Relaxed structures from a DFT study of an adlayer of PF3 on Ir(111)

They can include metastable forms and reference structures, such as a clean host or a free molecule. Learned potentials proposed many of the starting structures, and made any amorphous part.

A slab (F3Ir96P), relaxed in rev-vdW-DF2 with the first 64 atoms held:
100
Lattice="10.9144 0 0 -5.4572 9.4522 0 0 0 27.5" pbc="T T F"
Ir 1.364 0.788 6
Ir 4.093 0.788 6
Ir 6.822 0.788 6
Ir 9.55 0.788 6
Ir 0 3.151 6
Ir 2.729 3.151 6
Ir 5.457 3.151 6
Ir 8.186 3.151 6
Ir -1.364 5.514 6
Ir 1.364 5.514 6
Ir 4.093 5.514 6
Ir 6.822 5.514 6
Ir -2.729 7.877 6
Ir 0 7.877 6
Ir 2.729 7.877 6
Ir 5.457 7.877 6
Ir 0 0 8.228
Ir 2.729 0 8.228
Ir 5.457 0 8.228
Ir 8.186 0 8.228
Ir -1.364 2.363 8.228
Ir 1.364 2.363 8.228
Ir 4.093 2.363 8.228
Ir 6.822 2.363 8.228
Ir -2.729 4.726 8.228
Ir 0 4.726 8.228
Ir 2.729 4.726 8.228
Ir 5.457 4.726 8.228
Ir -4.093 7.089 8.228
Ir -1.364 7.089 8.228
Ir 1.364 7.089 8.228
Ir 4.093 7.089 8.228
Ir 0 1.575 10.456
Ir 2.729 1.575 10.456
Ir 5.457 1.575 10.456
Ir 8.186 1.575 10.456
Ir -1.364 3.938 10.456
Ir 1.364 3.938 10.456
Ir 4.093 3.938 10.456
Ir 6.822 3.938 10.456
Ir -2.729 6.301 10.456
Ir 0 6.301 10.456
Ir 2.729 6.301 10.456
Ir 5.457 6.301 10.456
Ir -4.093 8.665 10.456
Ir -1.364 8.665 10.456
Ir 1.364 8.665 10.456
Ir 4.093 8.665 10.456
Ir 1.364 0.788 12.684
Ir 4.093 0.788 12.684
Ir 6.822 0.788 12.684
Ir 9.55 0.788 12.684
Ir 0 3.151 12.684
Ir 2.729 3.151 12.684
Ir 5.457 3.151 12.684
Ir 8.186 3.151 12.684
Ir -1.364 5.514 12.684
Ir 1.364 5.514 12.684
Ir 4.093 5.514 12.684
Ir 6.822 5.514 12.684
Ir -2.729 7.877 12.684
Ir 0 7.877 12.684
Ir 2.729 7.877 12.684
Ir 5.457 7.877 12.684
Ir -1.361 2.361 14.897
Ir 1.371 2.356 14.903
Ir 4.098 2.352 14.898
Ir 6.822 2.354 14.901
Ir -2.721 4.731 14.901
Ir 0.003 4.73 14.903
Ir 2.733 4.724 14.898
Ir 5.461 4.724 14.898
Ir -4.081 7.09 14.898
Ir -1.359 7.103 14.918
Ir 1.361 7.091 14.897
Ir 4.097 7.086 14.898
Ir -5.448 9.449 14.903
Ir -2.713 9.444 14.915
Ir -0.009 9.44 14.918
Ir 2.725 9.448 14.903
Ir 0.006 1.571 17.082
Ir 2.731 1.591 17.081
Ir 5.478 1.592 17.074
Ir 8.201 1.57 17.08
Ir -1.351 3.928 17.08
Ir 1.379 3.93 17.08
Ir 4.106 3.935 17.08
Ir 6.835 3.932 17.083
Ir -2.732 6.277 17.079
Ir 0.029 6.27 17.076
Ir 2.742 6.294 17.083
Ir 5.467 6.292 17.08
Ir -4.108 8.655 17.076
Ir 1.403 8.655 17.081
Ir 4.105 8.656 17.08
Ir -1.352 8.657 17.294
P -1.35 8.657 19.453
F 4.93 0.302 20.217
F -0.809 7.396 20.217
F -2.709 8.819 20.221

A slab (F3Ir96P), relaxed in rev-vdW-DF2 with the first 64 atoms held:
100
Lattice="10.9144 0 0 -5.4572 9.4522 0 0 0 27.5" pbc="T T F"
Ir 1.364 0.788 6
Ir 4.093 0.788 6
Ir 6.822 0.788 6
Ir 9.55 0.788 6
Ir 0 3.151 6
Ir 2.729 3.151 6
Ir 5.457 3.151 6
Ir 8.186 3.151 6
Ir -1.364 5.514 6
Ir 1.364 5.514 6
Ir 4.093 5.514 6
Ir 6.822 5.514 6
Ir -2.729 7.877 6
Ir 0 7.877 6
Ir 2.729 7.877 6
Ir 5.457 7.877 6
Ir 0 0 8.228
Ir 2.729 0 8.228
Ir 5.457 0 8.228
Ir 8.186 0 8.228
Ir -1.364 2.363 8.228
Ir 1.364 2.363 8.228
Ir 4.093 2.363 8.228
Ir 6.822 2.363 8.228
Ir -2.729 4.726 8.228
Ir 0 4.726 8.228
Ir 2.729 4.726 8.228
Ir 5.457 4.726 8.228
Ir -4.093 7.089 8.228
Ir -1.364 7.089 8.228
Ir 1.364 7.089 8.228
Ir 4.093 7.089 8.228
Ir 0 1.575 10.456
Ir 2.729 1.575 10.456
Ir 5.457 1.575 10.456
Ir 8.186 1.575 10.456
Ir -1.364 3.938 10.456
Ir 1.364 3.938 10.456
Ir 4.093 3.938 10.456
Ir 6.822 3.938 10.456
Ir -2.729 6.301 10.456
Ir 0 6.301 10.456
Ir 2.729 6.301 10.456
Ir 5.457 6.301 10.456
Ir -4.093 8.665 10.456
Ir -1.364 8.665 10.456
Ir 1.364 8.665 10.456
Ir 4.093 8.665 10.456
Ir 1.364 0.788 12.684
Ir 4.093 0.788 12.684
Ir 6.822 0.788 12.684
Ir 9.55 0.788 12.684
Ir 0 3.151 12.684
Ir 2.729 3.151 12.684
Ir 5.457 3.151 12.684
Ir 8.186 3.151 12.684
Ir -1.364 5.514 12.684
Ir 1.364 5.514 12.684
Ir 4.093 5.514 12.684
Ir 6.822 5.514 12.684
Ir -2.729 7.877 12.684
Ir 0 7.877 12.684
Ir 2.729 7.877 12.684
Ir 5.457 7.877 12.684
Ir -1.361 2.361 14.897
Ir 1.371 2.357 14.903
Ir 4.099 2.352 14.898
Ir 6.821 2.354 14.901
Ir -2.721 4.73 14.901
Ir 0.002 4.731 14.903
Ir 2.733 4.724 14.898
Ir 5.461 4.724 14.898
Ir -4.081 7.09 14.898
Ir -1.358 7.103 14.918
Ir 1.361 7.091 14.897
Ir 4.097 7.086 14.899
Ir -5.448 9.45 14.903
Ir -2.713 9.443 14.915
Ir -0.009 9.441 14.918
Ir 2.726 9.448 14.903
Ir 0.007 1.572 17.082
Ir 2.729 1.593 17.076
Ir 5.477 1.59 17.079
Ir 8.201 1.569 17.081
Ir -1.352 3.928 17.08
Ir 1.377 3.932 17.08
Ir 4.106 3.935 17.081
Ir 6.834 3.93 17.083
Ir -2.733 6.275 17.074
Ir 0.028 6.272 17.081
Ir 2.742 6.294 17.083
Ir 5.467 6.291 17.08
Ir -4.105 8.655 17.081
Ir 1.406 8.655 17.076
Ir 4.108 8.656 17.08
Ir -1.352 8.658 17.294
P -1.35 8.655 19.453
F 3.317 0.322 20.221
F -1.924 7.41 20.217
F 0.015 8.78 20.217

A slab (F3Ir96P), relaxed in rev-vdW-DF2 with the first 64 atoms held:
100
Lattice="10.9144 0 0 -5.4572 9.4522 0 0 0 27.5" pbc="T T F"
Ir 1.364 0.788 6
Ir 4.093 0.788 6
Ir 6.822 0.788 6
Ir 9.55 0.788 6
Ir 0 3.151 6
Ir 2.729 3.151 6
Ir 5.457 3.151 6
Ir 8.186 3.151 6
Ir -1.364 5.514 6
Ir 1.364 5.514 6
Ir 4.093 5.514 6
Ir 6.822 5.514 6
Ir -2.729 7.877 6
Ir 0 7.877 6
Ir 2.729 7.877 6
Ir 5.457 7.877 6
Ir 0 0 8.228
Ir 2.729 0 8.228
Ir 5.457 0 8.228
Ir 8.186 0 8.228
Ir -1.364 2.363 8.228
Ir 1.364 2.363 8.228
Ir 4.093 2.363 8.228
Ir 6.822 2.363 8.228
Ir -2.729 4.726 8.228
Ir 0 4.726 8.228
Ir 2.729 4.726 8.228
Ir 5.457 4.726 8.228
Ir -4.093 7.089 8.228
Ir -1.364 7.089 8.228
Ir 1.364 7.089 8.228
Ir 4.093 7.089 8.228
Ir 0 1.575 10.456
Ir 2.729 1.575 10.456
Ir 5.457 1.575 10.456
Ir 8.186 1.575 10.456
Ir -1.364 3.938 10.456
Ir 1.364 3.938 10.456
Ir 4.093 3.938 10.456
Ir 6.822 3.938 10.456
Ir -2.729 6.301 10.456
Ir 0 6.301 10.456
Ir 2.729 6.301 10.456
Ir 5.457 6.301 10.456
Ir -4.093 8.665 10.456
Ir -1.364 8.665 10.456
Ir 1.364 8.665 10.456
Ir 4.093 8.665 10.456
Ir 1.364 0.788 12.684
Ir 4.093 0.788 12.684
Ir 6.822 0.788 12.684
Ir 9.55 0.788 12.684
Ir 0 3.151 12.684
Ir 2.729 3.151 12.684
Ir 5.457 3.151 12.684
Ir 8.186 3.151 12.684
Ir -1.364 5.514 12.684
Ir 1.364 5.514 12.684
Ir 4.093 5.514 12.684
Ir 6.822 5.514 12.684
Ir -2.729 7.877 12.684
Ir 0 7.877 12.684
Ir 2.729 7.877 12.684
Ir 5.457 7.877 12.684
Ir 5.465 0.005 14.901
Ir 8.188 0.004 14.903
Ir 1.368 2.36 14.899
Ir 4.105 2.364 14.898
Ir 6.826 2.377 14.918
Ir 9.547 2.365 14.898
Ir -0.003 4.722 14.903
Ir 2.737 4.723 14.903
Ir 5.473 4.718 14.915
Ir 8.177 4.714 14.918
Ir -1.365 7.081 14.901
Ir 1.367 7.087 14.897
Ir 4.1 7.082 14.903
Ir 6.826 7.078 14.898
Ir -2.725 9.45 14.898
Ir -5.453 9.45 14.899
Ir 8.214 1.544 17.077
Ir 0.013 1.568 17.083
Ir 2.738 1.566 17.081
Ir 5.454 1.551 17.078
Ir -1.326 3.929 17.081
Ir 1.376 3.93 17.08
Ir 4.077 3.929 17.076
Ir -2.708 6.318 17.074
Ir 0.015 6.296 17.08
Ir 2.735 6.298 17.082
Ir 5.459 6.317 17.081
Ir -4.08 8.661 17.08
Ir -1.351 8.659 17.083
Ir 1.377 8.655 17.081
Ir 4.107 8.656 17.08
Ir 6.833 3.931 17.294
P 6.832 3.928 19.453
F 7.403 2.68 20.216
F 5.469 4.056 20.219
F 7.627 5.043 20.219

A slab (F6Ir96P2), relaxed in rev-vdW-DF2 with the first 64 atoms held:
104
Lattice="10.9144 0 0 -5.4572 9.4522 0 0 0 27.5" pbc="T T F"
Ir 1.364 0.788 6
Ir 4.093 0.788 6
Ir 6.822 0.788 6
Ir 9.55 0.788 6
Ir 0 3.151 6
Ir 2.729 3.151 6
Ir 5.457 3.151 6
Ir 8.186 3.151 6
Ir -1.364 5.514 6
Ir 1.364 5.514 6
Ir 4.093 5.514 6
Ir 6.822 5.514 6
Ir -2.729 7.877 6
Ir 0 7.877 6
Ir 2.729 7.877 6
Ir 5.457 7.877 6
Ir 0 0 8.228
Ir 2.729 0 8.228
Ir 5.457 0 8.228
Ir 8.186 0 8.228
Ir -1.364 2.363 8.228
Ir 1.364 2.363 8.228
Ir 4.093 2.363 8.228
Ir 6.822 2.363 8.228
Ir -2.729 4.726 8.228
Ir 0 4.726 8.228
Ir 2.729 4.726 8.228
Ir 5.457 4.726 8.228
Ir -4.093 7.089 8.228
Ir -1.364 7.089 8.228
Ir 1.364 7.089 8.228
Ir 4.093 7.089 8.228
Ir 0 1.575 10.456
Ir 2.729 1.575 10.456
Ir 5.457 1.575 10.456
Ir 8.186 1.575 10.456
Ir -1.364 3.938 10.456
Ir 1.364 3.938 10.456
Ir 4.093 3.938 10.456
Ir 6.822 3.938 10.456
Ir -2.729 6.301 10.456
Ir 0 6.301 10.456
Ir 2.729 6.301 10.456
Ir 5.457 6.301 10.456
Ir -4.093 8.665 10.456
Ir -1.364 8.665 10.456
Ir 1.364 8.665 10.456
Ir 4.093 8.665 10.456
Ir 1.364 0.788 12.684
Ir 4.093 0.788 12.684
Ir 6.822 0.788 12.684
Ir 9.55 0.788 12.684
Ir 0 3.151 12.684
Ir 2.729 3.151 12.684
Ir 5.457 3.151 12.684
Ir 8.186 3.151 12.684
Ir -1.364 5.514 12.684
Ir 1.364 5.514 12.684
Ir 4.093 5.514 12.684
Ir 6.822 5.514 12.684
Ir -2.729 7.877 12.684
Ir 0 7.877 12.684
Ir 2.729 7.877 12.684
Ir 5.457 7.877 12.684
Ir -1.361 2.361 14.892
Ir 1.374 2.363 14.901
Ir 4.096 2.359 14.899
Ir 6.822 2.355 14.896
Ir -2.721 4.73 14.896
Ir 0.01 4.734 14.898
Ir 2.734 4.74 14.913
Ir 5.454 4.728 14.893
Ir -4.087 7.089 14.899
Ir -1.354 7.103 14.918
Ir 1.374 7.084 14.913
Ir 4.084 7.078 14.913
Ir -5.452 9.443 14.901
Ir -2.713 9.443 14.91
Ir -0.006 9.436 14.918
Ir 2.726 9.44 14.898
Ir 0.006 1.572 17.081
Ir 2.729 1.592 17.073
Ir 5.48 1.589 17.071
Ir 8.201 1.574 17.076
Ir -1.356 3.926 17.076
Ir 1.36 3.915 17.071
Ir 4.123 3.914 17.074
Ir 6.835 3.931 17.082
Ir -2.729 6.275 17.072
Ir 0.002 6.268 17.075
Ir 5.494 6.288 17.073
Ir -4.107 8.656 17.073
Ir 1.394 8.68 17.074
Ir 4.111 8.68 17.072
Ir 2.744 6.292 17.3
Ir -1.359 8.662 17.291
P 2.78 6.272 19.457
P -1.399 8.688 19.451
F 2.71 4.898 20.213
F 4.017 6.879 20.21
F -1.396 7.327 20.234
F -2.61 9.364 20.187
F -0.24 9.405 20.23
F 1.649 7.02 20.252

A slab (F6Ir96P2), relaxed in rev-vdW-DF2 with the first 64 atoms held:
104
Lattice="10.9144 0 0 -5.4572 9.4522 0 0 0 27.5" pbc="T T F"
Ir 1.364 0.788 6
Ir 4.093 0.788 6
Ir 6.822 0.788 6
Ir 9.55 0.788 6
Ir 0 3.151 6
Ir 2.729 3.151 6
Ir 5.457 3.151 6
Ir 8.186 3.151 6
Ir -1.364 5.514 6
Ir 1.364 5.514 6
Ir 4.093 5.514 6
Ir 6.822 5.514 6
Ir -2.729 7.877 6
Ir 0 7.877 6
Ir 2.729 7.877 6
Ir 5.457 7.877 6
Ir 0 0 8.228
Ir 2.729 0 8.228
Ir 5.457 0 8.228
Ir 8.186 0 8.228
Ir -1.364 2.363 8.228
Ir 1.364 2.363 8.228
Ir 4.093 2.363 8.228
Ir 6.822 2.363 8.228
Ir -2.729 4.726 8.228
Ir 0 4.726 8.228
Ir 2.729 4.726 8.228
Ir 5.457 4.726 8.228
Ir -4.093 7.089 8.228
Ir -1.364 7.089 8.228
Ir 1.364 7.089 8.228
Ir 4.093 7.089 8.228
Ir 0 1.575 10.456
Ir 2.729 1.575 10.456
Ir 5.457 1.575 10.456
Ir 8.186 1.575 10.456
Ir -1.364 3.938 10.456
Ir 1.364 3.938 10.456
Ir 4.093 3.938 10.456
Ir 6.822 3.938 10.456
Ir -2.729 6.301 10.456
Ir 0 6.301 10.456
Ir 2.729 6.301 10.456
Ir 5.457 6.301 10.456
Ir -4.093 8.665 10.456
Ir -1.364 8.665 10.456
Ir 1.364 8.665 10.456
Ir 4.093 8.665 10.456
Ir 1.364 0.788 12.684
Ir 4.093 0.788 12.684
Ir 6.822 0.788 12.684
Ir 9.55 0.788 12.684
Ir 0 3.151 12.684
Ir 2.729 3.151 12.684
Ir 5.457 3.151 12.684
Ir 8.186 3.151 12.684
Ir -1.364 5.514 12.684
Ir 1.364 5.514 12.684
Ir 4.093 5.514 12.684
Ir 6.822 5.514 12.684
Ir -2.729 7.877 12.684
Ir 0 7.877 12.684
Ir 2.729 7.877 12.684
Ir 5.457 7.877 12.684
Ir 5.468 0.001 14.901
Ir 1.371 2.367 14.896
Ir 4.102 2.371 14.897
Ir 6.826 2.377 14.913
Ir 9.547 2.365 14.893
Ir 0.004 4.726 14.899
Ir 2.739 4.739 14.917
Ir 5.466 4.721 14.912
Ir 8.176 4.714 14.914
Ir -1.359 7.081 14.902
Ir 1.38 7.079 14.912
Ir 4.087 7.074 14.916
Ir 6.82 7.077 14.898
Ir 2.732 9.448 14.899
Ir 5.458 9.444 14.896
Ir -2.725 9.451 14.892
Ir 0.013 1.567 17.081
Ir 2.737 1.563 17.075
Ir 5.454 1.554 17.074
Ir 8.215 1.55 17.072
Ir -1.331 3.926 17.077
Ir 1.362 3.912 17.07
Ir 4.091 3.906 17.073
Ir -2.708 6.316 17.07
Ir -0.012 6.294 17.076
Ir 5.489 6.316 17.074
Ir -4.077 8.663 17.075
Ir -1.358 8.663 17.081
Ir 1.364 8.681 17.072
Ir 4.116 8.676 17.073
Ir 6.835 3.93 17.302
Ir 2.735 6.298 17.291
P 6.835 3.915 19.459
P 2.736 6.312 19.45
F 7.569 2.754 20.219
F 5.464 3.849 20.224
F 2.323 5.012 20.226
F 7.465 5.126 20.235
F 4.077 6.613 20.214
F 1.815 7.33 20.213

A slab (F6Ir96P2), relaxed in rev-vdW-DF2 with the first 64 atoms held:
104
Lattice="10.9144 0 0 -5.4572 9.4522 0 0 0 27.5" pbc="T T F"
Ir 1.364 0.788 6
Ir 4.093 0.788 6
Ir 6.822 0.788 6
Ir 9.55 0.788 6
Ir 0 3.151 6
Ir 2.729 3.151 6
Ir 5.457 3.151 6
Ir 8.186 3.151 6
Ir -1.364 5.514 6
Ir 1.364 5.514 6
Ir 4.093 5.514 6
Ir 6.822 5.514 6
Ir -2.729 7.877 6
Ir 0 7.877 6
Ir 2.729 7.877 6
Ir 5.457 7.877 6
Ir 0 0 8.228
Ir 2.729 0 8.228
Ir 5.457 0 8.228
Ir 8.186 0 8.228
Ir -1.364 2.363 8.228
Ir 1.364 2.363 8.228
Ir 4.093 2.363 8.228
Ir 6.822 2.363 8.228
Ir -2.729 4.726 8.228
Ir 0 4.726 8.228
Ir 2.729 4.726 8.228
Ir 5.457 4.726 8.228
Ir -4.093 7.089 8.228
Ir -1.364 7.089 8.228
Ir 1.364 7.089 8.228
Ir 4.093 7.089 8.228
Ir 0 1.575 10.456
Ir 2.729 1.575 10.456
Ir 5.457 1.575 10.456
Ir 8.186 1.575 10.456
Ir -1.364 3.938 10.456
Ir 1.364 3.938 10.456
Ir 4.093 3.938 10.456
Ir 6.822 3.938 10.456
Ir -2.729 6.301 10.456
Ir 0 6.301 10.456
Ir 2.729 6.301 10.456
Ir 5.457 6.301 10.456
Ir -4.093 8.665 10.456
Ir -1.364 8.665 10.456
Ir 1.364 8.665 10.456
Ir 4.093 8.665 10.456
Ir 1.364 0.788 12.684
Ir 4.093 0.788 12.684
Ir 6.822 0.788 12.684
Ir 9.55 0.788 12.684
Ir 0 3.151 12.684
Ir 2.729 3.151 12.684
Ir 5.457 3.151 12.684
Ir 8.186 3.151 12.684
Ir -1.364 5.514 12.684
Ir 1.364 5.514 12.684
Ir 4.093 5.514 12.684
Ir 6.822 5.514 12.684
Ir -2.729 7.877 12.684
Ir 0 7.877 12.684
Ir 2.729 7.877 12.684
Ir 5.457 7.877 12.684
Ir 5.459 0.003 14.902
Ir 8.193 0.004 14.903
Ir 1.369 2.352 14.893
Ir 4.1 2.357 14.897
Ir 6.826 2.379 14.914
Ir 9.55 2.361 14.898
Ir -0.002 4.723 14.897
Ir 2.738 4.723 14.898
Ir 5.476 4.724 14.914
Ir 8.175 4.721 14.916
Ir -4.087 7.095 14.915
Ir -1.371 7.083 14.895
Ir 1.368 7.087 14.892
Ir 4.108 7.085 14.898
Ir -5.442 9.443 14.911
Ir -2.738 9.441 14.913
Ir 8.209 1.548 17.074
Ir 0.003 1.593 17.074
Ir 2.744 1.588 17.073
Ir 5.456 1.552 17.074
Ir -1.326 3.932 17.076
Ir 1.376 3.933 17.075
Ir 4.078 3.929 17.075
Ir -2.691 6.298 17.071
Ir 0.017 6.295 17.077
Ir 2.732 6.295 17.077
Ir 5.441 6.3 17.07
Ir -1.323 8.655 17.075
Ir 1.379 8.653 17.075
Ir 4.082 8.653 17.076
Ir 6.832 3.928 17.29
Ir -4.079 8.66 17.299
P 6.846 3.925 19.449
P -4.084 8.666 19.456
F 0.745 0.433 20.221
F 7.238 2.61 20.212
F 5.52 4.246 20.227
F 7.798 4.917 20.21
F 6.082 7.516 20.222
F -2.719 8.597 20.228

A slab (F6Ir96P2), relaxed in rev-vdW-DF2 with the first 64 atoms held:
104
Lattice="10.9144 0 0 -5.4572 9.4522 0 0 0 27.5" pbc="T T F"
Ir 1.364 0.788 6
Ir 4.093 0.788 6
Ir 6.822 0.788 6
Ir 9.55 0.788 6
Ir 0 3.151 6
Ir 2.729 3.151 6
Ir 5.457 3.151 6
Ir 8.186 3.151 6
Ir -1.364 5.514 6
Ir 1.364 5.514 6
Ir 4.093 5.514 6
Ir 6.822 5.514 6
Ir -2.729 7.877 6
Ir 0 7.877 6
Ir 2.729 7.877 6
Ir 5.457 7.877 6
Ir 0 0 8.228
Ir 2.729 0 8.228
Ir 5.457 0 8.228
Ir 8.186 0 8.228
Ir -1.364 2.363 8.228
Ir 1.364 2.363 8.228
Ir 4.093 2.363 8.228
Ir 6.822 2.363 8.228
Ir -2.729 4.726 8.228
Ir 0 4.726 8.228
Ir 2.729 4.726 8.228
Ir 5.457 4.726 8.228
Ir -4.093 7.089 8.228
Ir -1.364 7.089 8.228
Ir 1.364 7.089 8.228
Ir 4.093 7.089 8.228
Ir 0 1.575 10.456
Ir 2.729 1.575 10.456
Ir 5.457 1.575 10.456
Ir 8.186 1.575 10.456
Ir -1.364 3.938 10.456
Ir 1.364 3.938 10.456
Ir 4.093 3.938 10.456
Ir 6.822 3.938 10.456
Ir -2.729 6.301 10.456
Ir 0 6.301 10.456
Ir 2.729 6.301 10.456
Ir 5.457 6.301 10.456
Ir -4.093 8.665 10.456
Ir -1.364 8.665 10.456
Ir 1.364 8.665 10.456
Ir 4.093 8.665 10.456
Ir 1.364 0.788 12.684
Ir 4.093 0.788 12.684
Ir 6.822 0.788 12.684
Ir 9.55 0.788 12.684
Ir 0 3.151 12.684
Ir 2.729 3.151 12.684
Ir 5.457 3.151 12.684
Ir 8.186 3.151 12.684
Ir -1.364 5.514 12.684
Ir 1.364 5.514 12.684
Ir 4.093 5.514 12.684
Ir 6.822 5.514 12.684
Ir -2.729 7.877 12.684
Ir 0 7.877 12.684
Ir 2.729 7.877 12.684
Ir 5.457 7.877 12.684
Ir 5.468 0.001 14.901
Ir 1.371 2.367 14.896
Ir 4.102 2.371 14.897
Ir 6.826 2.377 14.913
Ir 9.547 2.365 14.893
Ir 0.005 4.726 14.899
Ir 2.739 4.739 14.916
Ir 5.466 4.721 14.912
Ir 8.176 4.714 14.913
Ir -1.359 7.081 14.902
Ir 1.381 7.079 14.912
Ir 4.087 7.074 14.916
Ir 6.82 7.077 14.897
Ir 2.732 9.448 14.899
Ir 5.458 9.444 14.896
Ir -2.725 9.45 14.892
Ir 0.013 1.567 17.081
Ir 2.737 1.563 17.075
Ir 5.454 1.554 17.073
Ir 8.215 1.551 17.072
Ir -1.331 3.926 17.077
Ir 1.362 3.912 17.069
Ir 4.092 3.906 17.073
Ir -2.708 6.316 17.07
Ir -0.011 6.294 17.076
Ir 5.489 6.316 17.073
Ir -4.077 8.663 17.075
Ir -1.358 8.662 17.081
Ir 1.364 8.68 17.072
Ir 4.116 8.676 17.073
Ir 6.836 3.93 17.303
Ir 2.735 6.298 17.292
P 6.838 3.92 19.46
P 2.74 6.303 19.45
F 7.653 2.816 20.221
F 5.475 3.758 20.226
F 2.279 5.017 20.222
F 7.381 5.174 20.232
F 4.094 6.548 20.212
F 1.862 7.354 20.219

A slab (F9Ir96P3), relaxed in rev-vdW-DF2 with the first 64 atoms held:
108
Lattice="10.9144 0 0 -5.4572 9.4522 0 0 0 27.5" pbc="T T F"
Ir 1.364 0.788 6
Ir 4.093 0.788 6
Ir 6.822 0.788 6
Ir 9.55 0.788 6
Ir 0 3.151 6
Ir 2.729 3.151 6
Ir 5.457 3.151 6
Ir 8.186 3.151 6
Ir -1.364 5.514 6
Ir 1.364 5.514 6
Ir 4.093 5.514 6
Ir 6.822 5.514 6
Ir -2.729 7.877 6
Ir 0 7.877 6
Ir 2.729 7.877 6
Ir 5.457 7.877 6
Ir 0 0 8.228
Ir 2.729 0 8.228
Ir 5.457 0 8.228
Ir 8.186 0 8.228
Ir -1.364 2.363 8.228
Ir 1.364 2.363 8.228
Ir 4.093 2.363 8.228
Ir 6.822 2.363 8.228
Ir -2.729 4.726 8.228
Ir 0 4.726 8.228
Ir 2.729 4.726 8.228
Ir 5.457 4.726 8.228
Ir -4.093 7.089 8.228
Ir -1.364 7.089 8.228
Ir 1.364 7.089 8.228
Ir 4.093 7.089 8.228
Ir 0 1.575 10.456
Ir 2.729 1.575 10.456
Ir 5.457 1.575 10.456
Ir 8.186 1.575 10.456
Ir -1.364 3.938 10.456
Ir 1.364 3.938 10.456
Ir 4.093 3.938 10.456
Ir 6.822 3.938 10.456
Ir -2.729 6.301 10.456
Ir 0 6.301 10.456
Ir 2.729 6.301 10.456
Ir 5.457 6.301 10.456
Ir -4.093 8.665 10.456
Ir -1.364 8.665 10.456
Ir 1.364 8.665 10.456
Ir 4.093 8.665 10.456
Ir 1.364 0.788 12.684
Ir 4.093 0.788 12.684
Ir 6.822 0.788 12.684
Ir 9.55 0.788 12.684
Ir 0 3.151 12.684
Ir 2.729 3.151 12.684
Ir 5.457 3.151 12.684
Ir 8.186 3.151 12.684
Ir -1.364 5.514 12.684
Ir 1.364 5.514 12.684
Ir 4.093 5.514 12.684
Ir 6.822 5.514 12.684
Ir -2.729 7.877 12.684
Ir 0 7.877 12.684
Ir 2.729 7.877 12.684
Ir 5.457 7.877 12.684
Ir -1.359 2.378 14.907
Ir 1.369 2.368 14.896
Ir 4.096 2.357 14.892
Ir 6.831 2.358 14.891
Ir -2.709 4.723 14.908
Ir -0.004 4.724 14.915
Ir 2.728 4.738 14.911
Ir 5.46 4.727 14.893
Ir -4.083 7.084 14.899
Ir -1.351 7.095 14.915
Ir 1.37 7.076 14.911
Ir 4.083 7.076 14.907
Ir -5.453 9.449 14.902
Ir -2.711 9.444 14.906
Ir -0.005 9.436 14.912
Ir 2.731 9.446 14.898
Ir 0.026 1.549 17.074
Ir 2.733 1.591 17.071
Ir 5.477 1.588 17.066
Ir 8.183 1.556 17.065
Ir 1.388 3.913 17.067
Ir 4.121 3.912 17.069
Ir 6.81 3.928 17.075
Ir -2.739 6.301 17.067
Ir 0.01 6.292 17.068
Ir 5.491 6.29 17.071
Ir -4.104 8.656 17.068
Ir 1.394 8.676 17.073
Ir 4.113 8.678 17.066
Ir -1.355 3.923 17.291
Ir 2.749 6.296 17.295
Ir -1.356 8.665 17.292
P -1.385 3.868 19.449
P -1.387 8.722 19.45
P 2.815 6.299 19.452
F -1.42 2.478 20.181
F -2.568 4.553 20.221
F 2.865 4.931 20.221
F 4.011 7.008 20.185
F -2.591 9.411 20.186
F -0.22 9.44 20.218
F -0.193 4.507 20.251
F 1.642 6.969 20.256
F -1.386 7.369 20.252
